Relaxed surfaces of ZnSiN2 (Pna21)

Miller indices refer to the conventional cell with roughly a = 5.2 Å, b = 6.2 Å, c = 5.0 Å. A slab's termination, or an adsorbate's site, needn't be the most stable one. Unless it was free, the lattice is the bulk crystal's, which may come from another functional.

A (100) slab (16 N, 8 Si and 8 Zn atoms), relaxed in r2SCAN+rVV10:
32
Lattice="5.0137 0 0 0 6.2409 0 0 0 22.8972" pbc="T T F"
N 4.514 5.34 6.974
Zn 2.646 5.452 7.213
N 4.233 2.496 7.276
Si 2.62 2.397 7.525
Zn 5.006 0.749 7.804
N 1.707 3.775 7.757
Si 4.968 3.972 7.818
N 1.996 0.936 8.103
N 4.548 4.034 9.58
Si 2.515 0.749 9.802
Zn 2.525 3.906 9.789
N 4.235 0.604 9.862
N 1.728 5.6 10.44
Zn 5.008 2.325 10.533
Si 5.002 5.44 10.502
N 2.023 2.159 10.703
N 4.53 5.279 12.194
Si 2.495 2.319 12.395
Zn 2.501 5.445 12.364
N 4.235 2.48 12.457
N 1.728 3.724 13.035
Zn 0.018 0.786 13.108
Si 0.009 3.87 13.095
N 2.041 0.913 13.318
N 4.503 4.056 14.795
N 4.214 0.654 15.14
Si 2.461 0.851 15.079
Zn 2.5 3.869 15.093
Si 0.113 5.517 15.372
N 1.726 5.616 15.621
Zn 0.139 2.332 15.684
N 2.007 2.22 15.923

A (120) slab (32 N, 16 Si and 16 Zn atoms), relaxed in r2SCAN+rVV10:
64
Lattice="5.0137 0 0 0 12.1706 0 0 0 23.2947" pbc="T T F"
N 1.773 12.103 6.926
N 2.004 3.253 7.053
Zn 0.154 3.019 7.334
N 1.728 8.894 7.285
Zn 0.102 6.039 7.436
N 2.011 6.08 7.419
Si 0.127 9.077 7.528
Si 0.257 12.092 7.475
Zn 2.548 1.542 7.691
N 4.493 10.598 7.831
Zn 2.516 10.615 7.9
Si 2.468 4.529 8.036
N 4.219 7.751 7.954
N 4.498 1.277 8.144
Si 2.473 7.562 8.064
N 4.219 4.534 8.291
N 1.715 4.433 9.662
N 2.039 7.695 9.783
N 1.69 1.208 9.915
Si 4.993 1.396 9.858
Si 5.002 4.404 9.855
Zn 0.018 7.466 9.946
Zn 0.011 10.584 10.007
N 2.02 10.564 10.043
N 4.495 2.896 10.562
N 4.207 0.083 10.68
Zn 2.462 2.894 10.704
Zn 2.481 5.923 10.732
Si 2.467 12.106 10.745
N 4.509 5.765 10.846
Si 2.501 9.053 10.757
N 4.241 9.029 10.97
N 1.734 8.912 12.325
N 2.002 0.005 12.449
Si 4.974 5.835 12.55
Si 5.008 8.888 12.538
Zn 4.969 2.876 12.591
N 1.7 5.687 12.615
Zn 4.987 12.018 12.562
N 1.988 2.874 12.733
Zn 2.518 7.357 13.288
N 4.526 7.377 13.252
Zn 2.525 10.475 13.348
Si 2.495 1.366 13.439
Si 2.486 4.374 13.437
N 4.197 4.562 13.38
N 4.546 10.245 13.512
N 4.222 1.337 13.633
N 1.713 1.236 15.004
N 1.991 4.493 15.151
Si 4.98 10.379 15.231
Si 4.975 1.241 15.259
N 1.712 10.19 15.34
Zn 0.009 7.325 15.394
N 1.986 7.343 15.463
Zn 0.041 4.228 15.604
Si 2.764 5.849 15.819
Si 2.634 8.864 15.767
Zn 2.609 11.902 15.859
N 4.518 11.861 15.875
Zn 2.661 2.751 15.961
N 4.235 9.047 16.01
N 4.511 2.517 16.241
N 4.28 5.838 16.368

A (010) slab (16 N, 8 Si and 8 Zn atoms), relaxed in r2SCAN+rVV10:
32
Lattice="5.0137 0 0 0 5.2243 0 0 0 25.1931" pbc="T T F"
N 2.001 3.122 6.918
Zn 0.117 3.158 7.212
N 4.215 4.916 7.32
Si 2.59 4.571 7.416
N 1.719 0.326 8.51
Zn 2.512 2.159 8.61
Si 4.992 0.407 8.674
N 4.527 2.071 8.852
N 4.541 4.69 10.095
Si 0.003 3.011 10.251
Zn 2.504 4.807 10.295
N 1.739 2.92 10.403
N 4.243 2.341 11.65
Zn 5.009 0.456 11.817
Si 2.507 2.256 11.805
N 2.027 0.586 11.99
N 2.027 3.198 13.203
Zn 5.009 3.068 13.376
Si 2.507 4.868 13.388
N 4.243 4.953 13.543
N 1.739 0.308 14.79
Si 0.003 0.399 14.942
Zn 2.504 2.194 14.898
N 4.541 2.077 15.098
N 4.527 4.684 16.341
Si 4.992 3.019 16.52
Zn 2.512 4.771 16.583
N 1.719 2.938 16.683
Si 2.59 1.959 17.777
N 4.215 2.303 17.873
Zn 0.117 0.546 17.981
N 2.001 0.51 18.275

A (100) slab (24 N, 12 Si and 12 Zn atoms), relaxed in r2SCAN+rVV10 with the first 22 atoms held:
48
Lattice="5.0137 0 0 0 6.2409 0 0 0 28.1215" pbc="T T F"
Si 0.008 5.46 10.523
Zn 0.004 2.344 10.578
N 2.035 2.175 10.703
N 4.541 5.295 12.194
Zn 2.511 5.464 12.319
Si 2.515 2.34 12.374
N 4.25 2.502 12.463
N 1.744 3.739 13.046
Si 0.008 3.901 13.135
Zn 0.004 0.777 13.19
N 2.035 0.946 13.315
N 4.541 4.066 14.807
Zn 2.511 3.897 14.931
Si 2.515 0.781 14.986
N 4.25 0.619 15.075
Si 0.008 5.46 15.748
N 1.744 5.622 15.658
Zn 0.004 2.344 15.802
N 2.035 2.175 15.927
N 4.541 5.295 17.419
Zn 2.511 5.464 17.543
Si 2.515 2.34 17.598
N 4.539 5.357 6.984
Zn 2.67 5.468 7.212
N 4.257 2.513 7.285
Si 2.644 2.414 7.526
Zn 0.013 0.766 7.821
N 1.731 3.792 7.764
Si 4.991 3.989 7.832
N 2.019 0.952 8.103
N 4.573 4.052 9.591
Si 2.538 0.769 9.799
Zn 2.55 3.924 9.78
N 4.255 0.623 9.872
N 1.748 5.619 10.44
N 4.255 2.499 17.682
Zn 0.044 0.803 18.341
N 1.748 3.744 18.25
Si 0.031 3.889 18.322
N 2.066 0.932 18.53
N 4.526 4.073 20.018
Si 2.484 0.869 20.29
Zn 2.519 3.886 20.301
N 4.238 0.671 20.357
Si 0.137 5.534 20.595
N 1.751 5.634 20.837
Zn 0.163 2.348 20.909
N 2.033 2.237 21.138
